Relaxed surfaces of GeSi2O6 (C2)

Miller indices refer to the conventional cell with roughly a = 8.5 Å, b = 4.9 Å, c = 5.5 Å, beta = 90.3°. A slab's termination, or an adsorbate's site, needn't be the most stable one. Unless it was free, the lattice is the bulk crystal's, which may come from another functional.

A (001) slab (3 Ge, 18 O and 6 Si atoms), relaxed in r2SCAN+rVV10:
27
Lattice="4.8331 0 0 2.4166 4.2788 0 0 0 29.5356" pbc="T T F"
O 2.171 2.145 7.847
O 4.332 3.611 7.969
O 4.427 0.524 8.08
Si 2.812 3.476 8.492
Ge 2.777 0.69 8.572
O 2.816 3.347 10.11
O 2.644 0.774 10.322
Si 3.03 2.122 11.146
O 4.557 1.971 11.639
O 2.14 2.416 12.459
Si 5.432 2.374 12.935
O 4.94 3.817 13.473
O 5.274 1.301 14.141
Ge 1.498 0.075 14.768
O 2.858 3.128 15.394
O 2.524 0.612 16.063
Si 3.015 2.055 16.601
O 4.557 2.013 17.077
O 2.141 2.458 17.897
Si 5.447 2.308 18.389
O 5.06 3.655 19.214
O 5.233 1.083 19.425
Si 5.229 0.954 21.044
Ge 5.194 3.739 20.964
O 6.843 3.906 21.455
O 1.915 0.819 21.567
O 4.588 2.284 21.688

A (001) slab (4 Ge, 24 O and 8 Si atoms), relaxed in r2SCAN+rVV10 with the first 12 atoms held:
36
Lattice="4.8331 0 0 2.4166 4.2788 0 0 0 34.9899" pbc="T T F"
O 1.188 1.342 14.164
Ge 2.213 0.075 14.768
O 3.605 3.088 15.371
O 3.22 0.599 16.088
Si 3.729 2.043 16.609
O 5.251 1.903 17.131
O 2.835 2.564 17.858
Si 6.146 2.424 18.381
O 5.636 3.868 18.902
O 1.188 1.379 19.618
Ge 2.213 0.113 20.222
O 3.605 3.125 20.826
O 2.909 2.166 7.846
O 5.07 3.634 7.962
O 0.332 0.546 8.086
Si 3.552 3.496 8.491
Ge 3.514 0.711 8.571
O 3.564 3.362 10.109
O 3.375 0.791 10.322
Si 3.763 2.138 11.148
O 5.285 1.976 11.653
O 2.867 2.446 12.453
Si 6.164 2.397 12.941
O 5.668 3.843 13.47
O 3.252 0.624 21.52
Si 3.747 2.07 22.049
O 5.284 2.021 22.537
O 2.869 2.491 23.337
Si 1.347 2.329 23.842
O 5.792 3.676 24.668
O 1.147 1.105 24.881
Ge 5.93 3.756 26.418
Si 1.136 0.971 26.498
O 2.749 3.922 26.903
O 2.653 0.834 27.028
O 5.326 2.301 27.144
